Relaxed structures from a DFT study of ZrI2 adsorbed on Si-terminated ZrSi2(021) (axes c < a < b)

They can include metastable forms and reference structures, such as a clean host or a free molecule. Learned potentials proposed many of the starting structures, and made any amorphous part.

A slab (I2Si36Zr19), relaxed in rev-vdW-DF2 with the first 30 atoms held:
57
Lattice="9.9472 0 0 -3.7619 9.2084 0 0 0 25" pbc="T T F"
Si 2.498 0.55 6
Si 4.559 3.619 6
Si 6.621 6.689 6
Si 7.399 1.712 6.352
Si -0.487 4.781 6.352
Si 1.575 7.851 6.352
Zr 9.669 0.187 7.045
Zr 1.783 3.256 7.045
Zr 3.845 6.326 7.045
Zr 4.782 1.242 7.301
Zr 6.844 4.311 7.301
Zr -1.041 7.381 7.301
Si -0.833 2.787 7.994
Si 1.229 5.856 7.994
Si 3.291 8.926 7.994
Si 2.007 0.879 8.345
Si 4.068 3.949 8.345
Si 6.13 7.018 8.345
Si 5.917 2.707 9.291
Si -1.969 5.777 9.291
Si 0.093 8.846 9.291
Si 8.756 0.8 9.642
Si 0.871 3.869 9.642
Si 2.932 6.939 9.642
Zr 3.141 2.345 10.335
Zr 5.202 5.414 10.335
Zr -2.683 8.484 10.335
Zr 6.14 0.33 10.591
Zr 8.202 3.4 10.591
Zr 0.316 6.469 10.591
Si 0.503 1.89 11.266
Si 2.583 4.951 11.269
Si 4.64 8.014 11.269
Si 5.397 3.077 11.696
Si 7.44 6.119 11.696
Si -0.407 9.182 11.658
Si 7.216 1.858 12.603
Si -0.692 4.895 12.603
Si 1.432 7.947 12.574
Si 2.229 2.899 12.958
Si 4.312 6.011 12.98
Si -3.54 9.118 12.959
Zr 4.57 1.346 13.653
Zr -1.218 7.537 13.655
Zr 6.6 4.478 13.801
Zr 1.635 5.53 13.787
Zr 3.745 8.672 13.788
Zr -0.396 2.492 13.869
Si 1.835 0.996 14.534
Si 3.819 3.877 14.515
Si 6.098 7.278 14.518
Si 1.288 8.043 14.941
Si 7.026 1.939 14.954
Si -0.834 5.039 14.954
Zr 4.138 6.122 15.841
I 6.329 4.663 16.941
I 2.855 6.933 18.142

A slab (I2Si36Zr19), relaxed in rev-vdW-DF2 with the first 30 atoms held:
57
Lattice="9.9472 0 0 -3.7619 9.2084 0 0 0 25" pbc="T T F"
Si 2.498 0.55 6
Si 4.559 3.619 6
Si 6.621 6.689 6
Si 7.399 1.712 6.352
Si -0.487 4.781 6.352
Si 1.575 7.851 6.352
Zr 9.669 0.187 7.045
Zr 1.783 3.256 7.045
Zr 3.845 6.326 7.045
Zr 4.782 1.242 7.301
Zr 6.844 4.311 7.301
Zr -1.041 7.381 7.301
Si -0.833 2.787 7.994
Si 1.229 5.856 7.994
Si 3.291 8.926 7.994
Si 2.007 0.879 8.345
Si 4.068 3.949 8.345
Si 6.13 7.018 8.345
Si 5.917 2.707 9.291
Si -1.969 5.777 9.291
Si 0.093 8.846 9.291
Si 8.756 0.8 9.642
Si 0.871 3.869 9.642
Si 2.932 6.939 9.642
Zr 3.141 2.345 10.335
Zr 5.202 5.414 10.335
Zr -2.683 8.484 10.335
Zr 6.14 0.33 10.591
Zr 8.202 3.4 10.591
Zr 0.316 6.469 10.591
Si 0.503 1.89 11.265
Si 2.578 4.954 11.297
Si 4.642 8.02 11.273
Si -0.403 9.172 11.649
Si 5.401 3.076 11.685
Si -2.495 6.117 11.692
Si 7.219 1.853 12.594
Si -0.667 4.892 12.598
Si 1.447 7.931 12.568
Si 2.214 2.897 12.95
Si 4.308 6.023 12.968
Si -3.537 9.116 12.964
Zr 4.569 1.348 13.614
Zr -1.209 7.533 13.655
Zr 6.608 4.475 13.781
Zr 3.743 8.664 13.802
Zr -0.401 2.489 13.865
Zr 1.636 5.532 13.878
Si 1.841 1.008 14.535
Si 3.884 3.846 14.452
Si 6.106 7.284 14.524
Si 7.021 1.936 14.941
Si -0.869 5.024 14.94
Si 1.262 8.107 14.918
Zr 4.156 6.01 15.789
I 6.32 4.635 16.995
I 1.886 5.554 17.349

A slab (I2Si36Zr19), relaxed in rev-vdW-DF2 with the first 30 atoms held:
57
Lattice="9.9472 0 0 -3.7619 9.2084 0 0 0 25" pbc="T T F"
Si 2.498 0.55 6
Si 4.559 3.619 6
Si 6.621 6.689 6
Si 7.399 1.712 6.352
Si -0.487 4.781 6.352
Si 1.575 7.851 6.352
Zr 9.669 0.187 7.045
Zr 1.783 3.256 7.045
Zr 3.845 6.326 7.045
Zr 4.782 1.242 7.301
Zr 6.844 4.311 7.301
Zr -1.041 7.381 7.301
Si -0.833 2.787 7.994
Si 1.229 5.856 7.994
Si 3.291 8.926 7.994
Si 2.007 0.879 8.345
Si 4.068 3.949 8.345
Si 6.13 7.018 8.345
Si 5.917 2.707 9.291
Si -1.969 5.777 9.291
Si 0.093 8.846 9.291
Si 8.756 0.8 9.642
Si 0.871 3.869 9.642
Si 2.932 6.939 9.642
Zr 3.141 2.345 10.335
Zr 5.202 5.414 10.335
Zr -2.683 8.484 10.335
Zr 6.14 0.33 10.591
Zr 8.202 3.4 10.591
Zr 0.316 6.469 10.591
Si 0.517 1.885 11.296
Si 2.58 4.95 11.273
Si 4.627 8.028 11.265
Si -2.464 6.103 11.649
Si 3.34 0.007 11.685
Si 5.389 3.047 11.693
Si 7.218 1.823 12.598
Si -0.615 4.862 12.567
Si 1.396 7.991 12.594
Si 2.245 2.955 12.969
Si 4.348 6.046 12.965
Si -3.609 9.037 12.951
Zr -1.255 7.488 13.614
Zr 6.676 4.463 13.655
Zr 4.545 1.407 13.781
Zr 1.681 5.595 13.802
Zr -0.425 2.463 13.876
Zr 3.722 8.628 13.864
Si 1.821 0.778 14.453
Si 4.044 4.216 14.526
Si 5.965 7.147 14.535
Si 7.016 1.955 14.94
Si -0.799 5.038 14.917
Si 1.197 8.076 14.941
Zr 2.093 2.941 15.792
I 4.262 1.572 16.995
I -0.175 2.491 17.359
